Relaxed structures from a DFT study of W on S's site in free-standing monolayer 2H-WS2

They can include metastable forms and reference structures, such as a clean host or a free molecule. Learned potentials proposed many of the starting structures, and made any amorphous part.

A slab (S161W82, charge +1, net moment 1 μB), relaxed in r2SCAN+rVV10:
243
Lattice="28.5298 0 0 -14.2649 24.7075 0 0 0 19" pbc="T T F"
S -0.003 1.828 7.761
S 12.618 23.742 7.85
S 3.159 1.846 7.944
S 25.286 1.802 7.85
S 1.594 4.558 7.944
S -1.572 4.665 7.851
S -12.596 23.759 7.851
S 9.462 23.765 7.947
S 6.338 1.84 8.003
S 9.51 1.836 8.033
S 12.678 1.834 8.044
S 15.845 1.834 8.041
S 19.011 1.835 8.023
S 22.174 1.844 7.983
S 4.758 4.577 8
S 7.925 4.578 8.031
S 11.093 4.578 8.045
S 14.26 4.578 8.047
S 17.427 4.578 8.037
S 20.593 4.579 8.01
S 23.758 4.582 7.956
S -3.178 7.34 7.973
S 3.177 7.314 8.003
S 6.342 7.32 8.031
S 9.509 7.32 8.046
S 15.844 7.321 8.045
S 19.011 7.323 8.03
S 22.18 7.328 8.004
S 0.014 7.356 7.964
S -4.759 10.074 8.012
S -1.584 10.083 8.002
S 1.595 10.078 8.012
S 4.76 10.063 8.033
S 7.926 10.063 8.045
S 14.261 10.064 8.048
S 17.429 10.065 8.04
S 20.599 10.069 8.027
S -6.342 12.813 8.029
S -3.17 12.818 8.024
S 0.004 12.819 8.026
S 3.176 12.814 8.035
S 6.343 12.808 8.044
S 9.51 12.806 8.047
S 12.677 12.806 8.045
S 15.847 12.807 8.04
S 19.017 12.81 8.034
S 11.094 15.548 8.036
S 14.263 15.548 8.03
S -7.924 15.554 8.029
S -4.753 15.558 8.031
S -1.582 15.56 8.033
S 1.589 15.559 8.038
S 4.758 15.555 8.041
S 7.926 15.551 8.041
S 17.434 15.55 8.027
S -9.505 18.294 8.012
S -6.334 18.299 8.024
S -3.165 18.303 8.033
S 0.003 18.304 8.039
S 3.171 18.301 8.038
S 6.339 18.295 8.033
S 9.51 18.292 8.023
S 12.677 18.289 8.01
S 15.851 18.29 8.005
S -11.082 21.03 7.973
S -7.91 21.04 8.002
S -4.746 21.047 8.026
S -1.581 21.049 8.038
S 1.585 21.049 8.039
S 4.75 21.044 8.028
S 7.915 21.032 8.006
S 11.099 21.027 7.983
S 14.262 21.029 7.956
S -9.472 23.787 7.964
S -6.325 23.795 8.012
S -3.165 23.796 8.035
S 0 23.796 8.041
S 3.164 23.795 8.033
S 6.322 23.792 8.006
S 12.676 7.321 8.051
S 11.093 10.063 8.05
W 26.931 2.744 9.3
W 14.257 24.696 9.299
W 11.086 24.702 9.446
W 3.174 0.014 9.479
W 22.194 0.006 9.542
W 1.48 2.685 9.478
W 4.723 2.743 9.547
W 23.804 2.749 9.506
W -3.16 5.476 9.495
W 0.014 5.487 9.479
W 3.152 5.464 9.547
W -1.582 8.232 9.54
W -12.687 21.978 9.495
W -9.512 21.966 9.54
W 9.518 21.963 9.542
W 12.698 21.986 9.506
W 6.337 0.004 9.556
W 9.507 0.003 9.59
W 12.679 0.002 9.604
W 15.851 0.003 9.602
W 19.023 0.004 9.584
W 7.91 2.745 9.586
W 11.089 2.746 9.604
W 14.263 2.747 9.608
W 17.437 2.748 9.598
W 20.612 2.749 9.572
W 6.328 5.484 9.585
W 9.502 5.488 9.605
W 12.676 5.49 9.612
W 15.849 5.491 9.607
W 19.022 5.491 9.59
W 22.197 5.488 9.555
W -4.751 8.231 9.56
W 1.586 8.231 9.556
W 4.747 8.223 9.586
W 7.919 8.23 9.605
W 11.091 8.233 9.613
W 14.263 8.235 9.612
W 17.435 8.235 9.602
W 20.606 8.234 9.584
W -6.339 10.978 9.586
W -3.169 10.979 9.575
W 0.002 10.978 9.576
W 3.171 10.977 9.59
W 6.338 10.975 9.604
W 9.508 10.978 9.612
W 12.678 10.98 9.612
W 15.849 10.98 9.607
W 19.02 10.98 9.598
W -7.926 13.726 9.594
W -4.755 13.725 9.591
W -1.584 13.725 9.591
W 1.587 13.725 9.596
W 4.757 13.724 9.604
W 7.926 13.724 9.608
W 11.095 13.725 9.607
W 14.264 13.726 9.602
W 17.434 13.727 9.598
W -9.512 16.474 9.586
W -6.341 16.472 9.591
W -3.169 16.472 9.595
W 0.002 16.472 9.6
W 3.173 16.472 9.602
W 6.343 16.471 9.602
W 9.514 16.473 9.598
W 12.682 16.474 9.59
W 15.849 16.474 9.584
W -11.097 19.223 9.56
W -7.926 19.219 9.576
W -4.755 19.219 9.59
W -1.584 19.219 9.6
W 1.588 19.219 9.602
W 4.76 19.219 9.596
W 7.93 19.217 9.584
W 11.102 19.221 9.572
W 14.266 19.224 9.555
W -6.341 21.965 9.576
W -3.17 21.965 9.596
W 0.002 21.965 9.602
W 3.174 21.965 9.596
W 6.346 21.966 9.576
S -1.529 4.492 10.995
S -12.725 23.883 10.995
S 3.068 1.815 11.065
S 6.298 1.827 11.126
S 19.038 1.834 11.148
S 22.238 1.839 11.1
S 25.491 1.792 11.054
S 1.521 4.495 11.065
S 4.719 4.555 11.125
S 20.626 4.575 11.136
S 23.812 4.564 11.083
S -3.152 7.283 11.092
S -0.004 7.288 11.085
S 3.146 7.286 11.126
S 22.206 7.309 11.129
S -1.584 10.045 11.126
S 1.579 10.049 11.137
S -4.747 10.051 11.137
S -3.169 12.802 11.148
S -9.519 18.316 11.137
S -6.347 18.308 11.148
S 9.522 18.316 11.147
S 12.69 18.321 11.136
S 15.848 18.321 11.129
S -11.119 21.081 11.092
S -7.942 21.059 11.126
S 7.946 21.062 11.129
S 11.126 21.084 11.1
S 14.274 21.085 11.083
S -9.54 23.806 11.085
S -6.358 23.796 11.137
S 6.363 23.803 11.13
S 9.538 23.809 11.072
S 12.713 23.925 11.053
W -0.497 1.543 11.239
S 9.491 1.829 11.156
S 12.675 1.831 11.168
S 15.855 1.832 11.166
S 7.904 4.567 11.156
S 11.086 4.573 11.17
S 14.265 4.575 11.172
S 17.444 4.576 11.162
S 6.323 7.307 11.156
S 9.5 7.315 11.171
S 12.677 7.319 11.176
S 15.853 7.32 11.171
S 19.03 7.318 11.155
S 4.745 10.05 11.156
S 7.918 10.059 11.17
S 11.092 10.064 11.176
S 14.266 10.067 11.174
S 17.439 10.066 11.165
S 20.612 10.06 11.152
S -6.338 12.807 11.153
S -0.001 12.801 11.15
S 3.168 12.804 11.16
S 6.338 12.806 11.168
S 9.51 12.811 11.172
S 12.681 12.814 11.17
S 15.851 12.815 11.165
S 19.021 12.812 11.159
S -7.928 15.561 11.153
S -4.757 15.556 11.155
S -1.586 15.553 11.158
S 1.586 15.554 11.162
S 4.758 15.557 11.166
S 7.93 15.56 11.165
S 11.1 15.564 11.161
S 14.268 15.566 11.155
S 17.433 15.565 11.152
S -3.174 18.303 11.158
S 0.001 18.302 11.163
S 3.176 18.305 11.163
S 6.349 18.309 11.157
S -1.587 21.049 11.162
S -4.765 21.051 11.15
S 1.591 21.051 11.163
S 4.769 21.055 11.152
S -3.178 23.794 11.16
S 0.001 23.795 11.166
S 3.181 23.797 11.157

A slab (S71W37, net moment 2 μB), relaxed in rev-vdW-DF2:
108
Lattice="19.0394 0 0 -9.5197 16.4886 0 0 0 19" pbc="T T F"
S 0.011 1.825 7.743
S 15.806 1.792 7.809
S 1.603 4.61 7.843
S -1.582 4.654 7.808
S 7.916 15.543 7.843
S 3.192 1.82 7.864
S 6.348 1.836 7.928
S 9.516 1.836 7.937
S 12.681 1.838 7.915
S 4.771 4.579 7.909
S 7.939 4.579 7.938
S 11.107 4.58 7.937
S 14.278 4.58 7.904
S -3.185 7.337 7.913
S 3.186 7.338 7.903
S 6.355 7.326 7.929
S 9.525 7.324 7.941
S 12.693 7.327 7.936
S 0.004 7.376 7.875
S -4.765 10.077 7.935
S -1.595 10.09 7.917
S 1.587 10.091 7.911
S 4.763 10.074 7.92
S 7.939 10.069 7.928
S 11.11 10.071 7.936
S -6.348 12.821 7.925
S -3.176 12.825 7.928
S -0.008 12.83 7.922
S 3.162 12.818 7.911
S 6.344 12.808 7.903
S 9.526 12.814 7.908
S 4.721 15.546 7.877
S -7.913 15.562 7.863
S -4.745 15.565 7.909
S -1.588 15.576 7.929
S 1.571 15.573 7.919
W -1.575 2.743 9.29
W -0.017 0.043 9.385
W 1.538 2.741 9.386
W 0.016 5.517 9.413
W 6.338 16.464 9.414
W 3.168 0.002 9.454
W 6.341 0.002 9.499
W 9.517 0.001 9.506
W 4.738 2.747 9.481
W 7.928 2.748 9.513
W 11.112 2.746 9.509
W 14.303 2.736 9.462
W -3.152 5.484 9.46
W 3.17 5.495 9.462
W 6.345 5.494 9.502
W 9.523 5.494 9.516
W 12.705 5.489 9.504
W -4.756 8.241 9.507
W -1.585 8.248 9.478
W 4.76 8.243 9.495
W 7.935 8.243 9.51
W 11.11 8.242 9.515
W 1.59 8.251 9.474
W -6.349 10.997 9.511
W -3.175 10.995 9.504
W -0.001 10.995 9.493
W 3.173 10.993 9.492
W 6.347 10.992 9.495
W 9.521 10.995 9.501
W -4.765 13.744 9.498
W -1.591 13.743 9.503
W 1.584 13.741 9.494
W 4.756 13.734 9.474
W 7.933 13.743 9.461
W -7.943 13.758 9.478
W 3.172 16.486 9.48
S 3.079 1.829 11.022
S 15.987 1.792 10.983
S -1.495 4.5 10.98
S 1.542 4.536 11.001
S 14.318 4.559 11.05
S 0.006 7.316 11.031
S 4.775 15.573 11.032
S 7.952 15.632 11
S -7.978 15.652 11.021
S 6.317 1.835 11.073
S 9.521 1.831 11.084
S 12.729 1.826 11.059
S 4.735 4.575 11.058
S 7.927 4.579 11.087
S 11.12 4.575 11.085
S -3.151 7.302 11.057
S 3.162 7.315 11.053
S 6.34 7.326 11.078
S 9.521 7.328 11.09
S 12.704 7.319 11.084
S -4.758 10.076 11.083
S -1.583 10.07 11.068
S 1.587 10.072 11.063
S 4.758 10.077 11.07
S 7.931 10.083 11.077
S 11.104 10.082 11.085
S -6.364 12.848 11.071
S -3.179 12.829 11.078
S 0.001 12.824 11.073
S 3.178 12.826 11.063
S 6.353 12.84 11.053
S 9.512 12.847 11.057
S -4.782 15.585 11.06
S -1.594 15.575 11.079
S 1.595 15.573 11.07
W -0.199 1.948 11.257

A slab (S161W82, net moment 2 μB), relaxed in r2SCAN+rVV10:
243
Lattice="28.5298 0 0 -14.2649 24.7075 0 0 0 19" pbc="T T F"
S 0.015 1.822 7.75
S 25.297 1.785 7.811
S 1.605 4.61 7.846
S -1.578 4.653 7.81
S 12.661 23.758 7.845
S 3.19 1.817 7.873
S 6.344 1.831 7.949
S 22.176 1.833 7.929
S 4.771 4.576 7.921
S 23.773 4.577 7.916
S -3.18 7.333 7.929
S 3.186 7.34 7.916
S 0.007 7.374 7.889
S -1.591 10.087 7.944
S 1.591 10.092 7.937
S 12.682 18.289 7.95
S -11.093 21.043 7.947
S 7.906 21.029 7.938
S 11.087 21.024 7.916
S 14.272 21.032 7.919
S -12.659 23.78 7.872
S -9.495 23.784 7.934
S 6.319 23.787 7.945
S 9.469 23.76 7.89
S 9.511 1.83 7.978
S 12.68 1.831 7.989
S 15.847 1.832 7.986
S 19.014 1.832 7.968
S 7.934 4.574 7.963
S 11.1 4.574 7.984
S 14.267 4.575 7.991
S 17.435 4.576 7.985
S 20.603 4.576 7.963
S 6.352 7.325 7.951
S 9.519 7.32 7.975
S 12.686 7.319 7.989
S 15.853 7.319 7.992
S 19.021 7.32 7.984
S 22.188 7.322 7.962
S -4.76 10.071 7.968
S 4.764 10.077 7.951
S 7.933 10.068 7.969
S 11.102 10.063 7.983
S 14.27 10.063 7.991
S 17.438 10.063 7.992
S 20.604 10.065 7.984
S -6.343 12.813 7.986
S -3.176 12.821 7.973
S -0.003 12.826 7.962
S 3.172 12.823 7.961
S 6.343 12.814 7.967
S 9.515 12.808 7.975
S 12.685 12.806 7.982
S 15.854 12.807 7.989
S 19.021 12.809 7.991
S 11.097 15.549 7.968
S 14.27 15.549 7.975
S -7.926 15.556 7.988
S -4.759 15.56 7.986
S -1.59 15.564 7.98
S 1.581 15.564 7.973
S 4.752 15.559 7.969
S 7.924 15.552 7.967
S 17.439 15.552 7.983
S -9.509 18.3 7.977
S -6.341 18.302 7.986
S -3.174 18.305 7.987
S -0.006 18.306 7.982
S 3.162 18.303 7.973
S 6.331 18.295 7.961
S 9.505 18.289 7.951
S 15.856 18.294 7.961
S -7.921 21.043 7.97
S -4.756 21.048 7.984
S -1.59 21.05 7.987
S 1.576 21.048 7.98
S 4.741 21.043 7.963
S -6.335 23.791 7.97
S -3.171 23.794 7.986
S -0.005 23.794 7.987
S 3.16 23.793 7.974
W -1.574 2.74 9.27
W -0.022 0.036 9.377
W 1.541 2.746 9.377
W 0.021 5.509 9.406
W 11.091 24.68 9.407
W 3.156 0.007 9.455
W 6.329 0.004 9.514
W 9.503 0.002 9.542
W 15.849 0 9.546
W 19.021 -0.002 9.526
W 4.73 2.747 9.481
W 7.913 2.746 9.527
W 11.09 2.746 9.547
W 17.44 2.744 9.543
W 20.617 2.741 9.518
W 23.801 2.731 9.457
W -3.145 5.476 9.457
W 3.169 5.492 9.457
W 6.335 5.49 9.507
W 9.507 5.49 9.538
W 19.029 5.486 9.541
W 22.207 5.481 9.511
W -4.745 8.229 9.518
W -1.58 8.238 9.482
W 1.592 8.245 9.477
W 4.755 8.238 9.503
W 7.925 8.235 9.528
W 11.096 8.234 9.546
W 20.613 8.23 9.54
W -6.336 10.977 9.543
W -3.168 10.981 9.525
W 0.002 10.985 9.51
W 3.173 10.986 9.513
W 6.342 10.982 9.525
W 9.512 10.98 9.538
W 12.682 10.98 9.549
W -4.755 13.727 9.545
W -1.586 13.729 9.535
W 1.585 13.729 9.529
W 4.756 13.728 9.529
W 7.926 13.726 9.533
W 11.097 13.725 9.538
W 14.267 13.726 9.545
W -9.512 16.475 9.546
W -3.172 16.474 9.548
W -0.002 16.474 9.541
W 3.169 16.473 9.535
W 6.339 16.47 9.529
W 9.51 16.47 9.525
W 12.681 16.472 9.527
W 15.849 16.474 9.537
W -11.101 19.226 9.526
W -7.93 19.221 9.541
W -4.759 19.22 9.549
W -1.588 19.219 9.549
W 1.582 19.218 9.542
W 4.753 19.216 9.529
W 7.923 19.212 9.513
W 11.094 19.216 9.502
W 14.263 19.22 9.506
W -12.693 21.981 9.479
W -9.519 21.968 9.513
W -6.347 21.966 9.538
W -3.175 21.965 9.549
W -0.003 21.964 9.548
W 3.168 21.962 9.536
W 6.338 21.959 9.511
W 9.506 21.952 9.477
W 12.679 21.962 9.456
W 7.926 24.702 9.483
W 12.677 0.001 9.551
W 14.265 2.745 9.552
W 12.681 5.489 9.552
W 15.855 5.488 9.553
W 14.268 8.234 9.554
W 17.441 8.232 9.553
W 15.853 10.979 9.554
W 19.024 10.978 9.553
W -7.925 13.726 9.552
W 17.436 13.726 9.551
W -6.343 16.474 9.55
S 3.068 1.836 11.006
S 22.237 1.822 11.048
S 25.486 1.79 10.959
S -1.488 4.488 10.958
S 1.548 4.534 10.98
S 23.822 4.548 11.037
S 4.725 4.572 11.044
S -3.14 7.286 11.048
S 0.01 7.302 11.016
S 3.158 7.305 11.042
S 11.104 21.066 11.041
S 14.254 21.074 11.043
S 9.533 23.793 11.017
S 12.699 23.845 10.98
S -12.736 23.875 11.006
S 6.298 1.838 11.07
S 9.491 1.834 11.101
S 12.675 1.832 11.113
S 15.857 1.829 11.11
S 19.04 1.826 11.092
S 7.905 4.576 11.087
S 11.086 4.576 11.108
S 14.267 4.574 11.115
S 17.448 4.571 11.109
S 20.633 4.565 11.086
S 6.326 7.316 11.075
S 9.501 7.32 11.1
S 12.678 7.32 11.114
S 15.855 7.318 11.117
S 19.034 7.313 11.108
S 22.213 7.302 11.085
S -4.741 10.051 11.091
S -1.576 10.05 11.068
S 1.587 10.056 11.063
S 4.75 10.059 11.076
S 7.919 10.063 11.093
S 11.092 10.066 11.107
S 14.266 10.066 11.115
S 17.44 10.063 11.116
S 20.615 10.057 11.108
S -6.336 12.806 11.109
S -3.165 12.804 11.098
S 0.003 12.803 11.087
S 3.17 12.807 11.087
S 6.339 12.809 11.092
S 9.508 12.812 11.099
S 12.679 12.814 11.107
S 15.85 12.813 11.113
S 19.022 12.81 11.115
S -7.929 15.56 11.112
S -4.756 15.556 11.111
S -1.584 15.554 11.104
S 1.586 15.554 11.098
S 4.756 15.556 11.094
S 7.926 15.559 11.092
S 11.095 15.563 11.093
S 14.262 15.565 11.099
S 17.43 15.563 11.108
S -9.523 18.315 11.1
S -6.348 18.308 11.11
S -3.174 18.304 11.112
S 0 18.302 11.107
S 3.173 18.302 11.098
S 6.344 18.304 11.087
S 9.514 18.31 11.076
S 12.678 18.316 11.074
S 15.84 18.318 11.086
S -1.588 21.049 11.112
S 1.588 21.048 11.105
S 4.764 21.049 11.088
S -11.123 21.078 11.069
S -7.944 21.06 11.094
S -4.766 21.053 11.108
S 7.935 21.051 11.064
S -9.545 23.812 11.056
S -6.361 23.802 11.094
S -3.179 23.796 11.11
S 0 23.793 11.111
S 3.179 23.792 11.099
S 6.359 23.792 11.069
W -0.226 1.961 11.25

A slab (S71W37, charge -1, net moment 3 μB), relaxed in rev-vdW-DF2:
108
Lattice="19.0394 0 0 -9.5197 16.4886 0 0 0 19" pbc="T T F"
S 0 1.832 7.731
S 3.201 1.818 7.785
S 6.355 1.832 7.842
S 12.685 1.832 7.843
S 15.839 1.818 7.785
S -1.588 4.611 7.785
S 1.588 4.612 7.785
S 4.763 4.582 7.836
S 14.276 4.582 7.837
S -3.177 7.335 7.843
S 3.177 7.335 7.843
S 0 7.354 7.823
S -1.587 10.083 7.848
S 1.587 10.083 7.848
S -6.342 12.818 7.842
S -3.168 12.821 7.848
S 3.168 12.821 7.848
S 6.342 12.818 7.843
S 9.52 12.82 7.836
S -7.907 15.556 7.785
S -4.737 15.56 7.823
S -1.581 15.57 7.848
S 1.581 15.57 7.848
S 4.738 15.56 7.824
S 7.907 15.556 7.785
S 9.52 1.832 7.855
S 7.935 4.58 7.857
S 11.105 4.58 7.857
S 6.347 7.33 7.857
S 9.52 7.328 7.862
S 12.692 7.33 7.857
S -4.76 10.076 7.855
S 4.76 10.076 7.855
S 7.932 10.075 7.857
S 11.107 10.075 7.857
S 0 12.825 7.851
W 0 0.023 9.325
W -1.566 2.736 9.325
W 1.567 2.737 9.324
W 4.751 2.743 9.399
W 7.93 2.745 9.428
W 11.109 2.745 9.429
W 14.288 2.743 9.399
W -3.165 5.491 9.399
W 0 5.503 9.374
W 3.165 5.491 9.399
W 6.342 5.494 9.425
W 9.52 5.494 9.435
W 12.697 5.494 9.425
W -4.756 8.243 9.428
W -1.585 8.246 9.415
W 1.585 8.246 9.415
W 4.756 8.243 9.428
W 7.932 8.245 9.435
W 11.108 8.245 9.435
W -6.345 10.996 9.428
W -3.172 10.993 9.427
W 0 10.993 9.425
W 3.172 10.993 9.427
W 6.345 10.996 9.429
W 9.52 10.997 9.425
W -4.758 13.741 9.415
W -1.586 13.74 9.425
W 1.586 13.74 9.426
W 4.758 13.741 9.415
W -7.933 13.751 9.399
W 7.933 13.751 9.399
W -6.341 16.485 9.374
W -3.172 16.486 9.415
W 0 16.487 9.427
W 3.173 16.487 9.415
W 6.341 16.485 9.374
S 3.091 1.824 10.946
S 15.948 1.824 10.946
S -1.539 4.514 10.946
S 1.538 4.513 10.946
S -7.967 15.647 10.946
S 7.967 15.648 10.946
S 6.324 1.83 10.991
S 9.52 1.83 11.003
S 12.715 1.83 10.991
S 4.739 4.568 10.983
S 7.926 4.577 11.004
S 11.113 4.577 11.004
S 14.301 4.568 10.983
S -3.16 7.31 10.991
S 0 7.312 10.978
S 3.16 7.31 10.991
S 6.34 7.324 11.004
S 9.52 7.328 11.009
S 12.699 7.324 11.004
S -4.758 10.078 11.003
S -1.585 10.072 10.999
S 1.585 10.072 10.999
S 4.758 10.077 11.003
S 7.934 10.084 11.004
S 11.106 10.084 11.004
S -6.356 12.845 10.991
S -3.177 12.828 10.999
S 0 12.824 11.002
S 3.177 12.828 10.999
S 6.356 12.845 10.991
S 9.52 12.849 10.983
S -4.773 15.581 10.978
S -1.591 15.574 10.999
S 1.591 15.574 10.999
S 4.774 15.581 10.978
W 0.002 1.833 11.269

A slab (S161W82, charge -1, net moment 3 μB), relaxed in r2SCAN+rVV10:
243
Lattice="28.5298 0 0 -14.2649 24.7075 0 0 0 19" pbc="T T F"
S 0 1.83 7.744
S 3.204 1.814 7.791
S 25.326 1.814 7.791
S -1.588 4.613 7.791
S 1.588 4.613 7.791
S 0 7.354 7.843
S -12.649 23.771 7.791
S -9.482 23.776 7.843
S 9.482 23.776 7.843
S 12.649 23.771 7.791
S 6.355 1.828 7.863
S 9.517 1.829 7.894
S 12.682 1.829 7.908
S 15.848 1.829 7.908
S 19.013 1.829 7.894
S 22.175 1.828 7.863
S 4.763 4.58 7.852
S 7.931 4.576 7.887
S 11.098 4.575 7.905
S 14.265 4.575 7.911
S 17.432 4.575 7.905
S 20.599 4.576 7.887
S 23.767 4.58 7.852
S -3.176 7.334 7.863
S 3.176 7.334 7.863
S 6.344 7.326 7.887
S 9.512 7.322 7.904
S 12.681 7.321 7.912
S 15.849 7.321 7.912
S 19.017 7.322 7.904
S 22.186 7.326 7.887
S -4.757 10.073 7.894
S -1.587 10.082 7.882
S 1.587 10.083 7.882
S 4.757 10.073 7.894
S 7.926 10.069 7.905
S 11.096 10.067 7.912
S 14.265 10.066 7.915
S 17.434 10.067 7.912
S 20.603 10.069 7.905
S -6.34 12.814 7.908
S -3.171 12.819 7.903
S 0 12.821 7.9
S 3.171 12.819 7.903
S 6.34 12.814 7.908
S 9.51 12.811 7.911
S 12.68 12.81 7.912
S 15.85 12.81 7.912
S 19.02 12.811 7.911
S -7.923 15.555 7.908
S -4.753 15.558 7.909
S -1.584 15.56 7.909
S 1.584 15.56 7.909
S 4.753 15.558 7.909
S 7.923 15.555 7.907
S 11.093 15.554 7.905
S 14.265 15.554 7.904
S 17.437 15.554 7.905
S -9.505 18.296 7.894
S -6.334 18.297 7.903
S -3.167 18.301 7.909
S 0 18.302 7.911
S 3.167 18.301 7.909
S 6.334 18.297 7.903
S 9.505 18.296 7.894
S 12.677 18.296 7.887
S 15.853 18.296 7.887
S -11.086 21.036 7.863
S -7.912 21.037 7.883
S -4.746 21.042 7.9
S -1.582 21.045 7.909
S 1.582 21.045 7.909
S 4.746 21.042 7.9
S 7.912 21.037 7.882
S 11.086 21.036 7.863
S 14.265 21.038 7.852
S -6.324 23.786 7.883
S -3.163 23.79 7.903
S 0 23.791 7.909
S 3.163 23.79 7.903
S 6.325 23.786 7.882
W 0 0.013 9.312
W -1.574 2.739 9.312
W 1.574 2.739 9.312
W 6.341 -0.002 9.425
W 22.189 -0.002 9.425
W 4.746 2.74 9.399
W 7.92 2.742 9.445
W 20.61 2.742 9.445
W 23.784 2.74 9.399
W -3.161 5.485 9.399
W 0 5.496 9.37
W 3.161 5.486 9.399
W 6.334 5.487 9.437
W 22.196 5.487 9.437
W -4.749 8.233 9.445
W -1.584 8.238 9.425
W 1.584 8.238 9.425
W 4.75 8.233 9.445
W -11.095 19.223 9.445
W 11.095 19.223 9.445
W 14.265 19.224 9.437
W -12.68 21.973 9.399
W -9.508 21.963 9.425
W 9.508 21.962 9.425
W 12.68 21.973 9.399
W -11.091 24.705 9.37
W 11.091 24.705 9.37
W 9.51 -0.002 9.457
W 12.68 -0.001 9.47
W 15.85 -0.001 9.47
W 19.019 -0.002 9.456
W 11.093 2.744 9.465
W 14.265 2.744 9.472
W 17.437 2.744 9.465
W 9.506 5.488 9.461
W 12.679 5.489 9.472
W 15.851 5.489 9.472
W 19.024 5.488 9.461
W 7.921 8.234 9.461
W 11.093 8.235 9.472
W 14.265 8.235 9.476
W 17.437 8.235 9.472
W 20.609 8.234 9.461
W -6.338 10.98 9.465
W -3.169 10.982 9.456
W 0 10.983 9.451
W 3.169 10.982 9.456
W 6.338 10.98 9.465
W 9.508 10.981 9.472
W 12.679 10.981 9.476
W 15.851 10.981 9.476
W 19.022 10.981 9.472
W -7.924 13.727 9.472
W -4.754 13.727 9.47
W -1.585 13.728 9.467
W 1.585 13.728 9.467
W 4.754 13.727 9.47
W 7.924 13.727 9.472
W 11.094 13.728 9.472
W 14.265 13.729 9.472
W 17.435 13.728 9.472
W -9.51 16.474 9.466
W -6.339 16.472 9.47
W -3.169 16.472 9.472
W 0 16.472 9.473
W 3.169 16.472 9.472
W 6.339 16.472 9.47
W 9.51 16.474 9.465
W 12.68 16.476 9.461
W 15.85 16.476 9.461
W -7.923 19.217 9.457
W -4.754 19.217 9.467
W -1.584 19.217 9.473
W 1.585 19.217 9.473
W 4.754 19.217 9.467
W 7.923 19.217 9.456
W -6.338 21.961 9.451
W -3.169 21.961 9.467
W 0 21.962 9.472
W 3.169 21.961 9.467
W 6.338 21.961 9.451
S 3.088 1.824 10.927
S 25.442 1.824 10.927
S -1.539 4.507 10.927
S 1.539 4.507 10.927
S -12.716 23.867 10.927
S 12.716 23.867 10.927
S 6.309 1.828 10.987
S 9.496 1.829 11.018
S 12.676 1.83 11.032
S 15.854 1.83 11.032
S 19.033 1.829 11.018
S 22.221 1.828 10.986
S 4.728 4.56 10.974
S 7.907 4.569 11.01
S 11.087 4.573 11.029
S 14.265 4.574 11.035
S 17.443 4.573 11.029
S 20.622 4.569 11.01
S 23.802 4.56 10.974
S -3.153 7.295 10.987
S 0 7.297 10.969
S 3.153 7.295 10.986
S 6.326 7.309 11.01
S 9.501 7.316 11.027
S 12.677 7.319 11.036
S 15.853 7.319 11.036
S 19.029 7.316 11.027
S 22.204 7.309 11.01
S -4.747 10.055 11.018
S -1.582 10.053 11.007
S 1.582 10.053 11.007
S 4.747 10.055 11.018
S 7.919 10.06 11.029
S 11.092 10.065 11.036
S 14.265 10.066 11.039
S 17.438 10.064 11.036
S 20.611 10.06 11.029
S -6.337 12.808 11.032
S -3.168 12.806 11.027
S 0 12.804 11.025
S 3.168 12.806 11.027
S 6.338 12.808 11.031
S 9.509 12.812 11.035
S 12.68 12.815 11.036
S 15.85 12.815 11.036
S 19.021 12.812 11.035
S -7.926 15.56 11.032
S -4.755 15.556 11.034
S -1.585 15.554 11.034
S 1.585 15.554 11.034
S 4.755 15.556 11.033
S 7.927 15.56 11.031
S 11.097 15.565 11.029
S 14.265 15.567 11.027
S 17.433 15.565 11.029
S -9.516 18.314 11.018
S -6.344 18.307 11.028
S -3.172 18.303 11.034
S 0 18.302 11.036
S 3.172 18.303 11.034
S 6.344 18.307 11.027
S 9.516 18.314 11.018
S 12.683 18.32 11.01
S 15.847 18.32 11.01
S -1.587 21.048 11.034
S 1.587 21.048 11.034
S -11.109 21.075 10.987
S -7.935 21.057 11.007
S -4.761 21.051 11.025
S 4.761 21.051 11.025
S 7.935 21.057 11.007
S 11.109 21.075 10.986
S 14.265 21.078 10.974
S -9.531 23.804 10.969
S -6.353 23.796 11.007
S -3.176 23.793 11.027
S 0 23.793 11.034
S 3.176 23.793 11.027
S 6.353 23.796 11.007
S 9.53 23.804 10.969
W 0 1.83 11.256
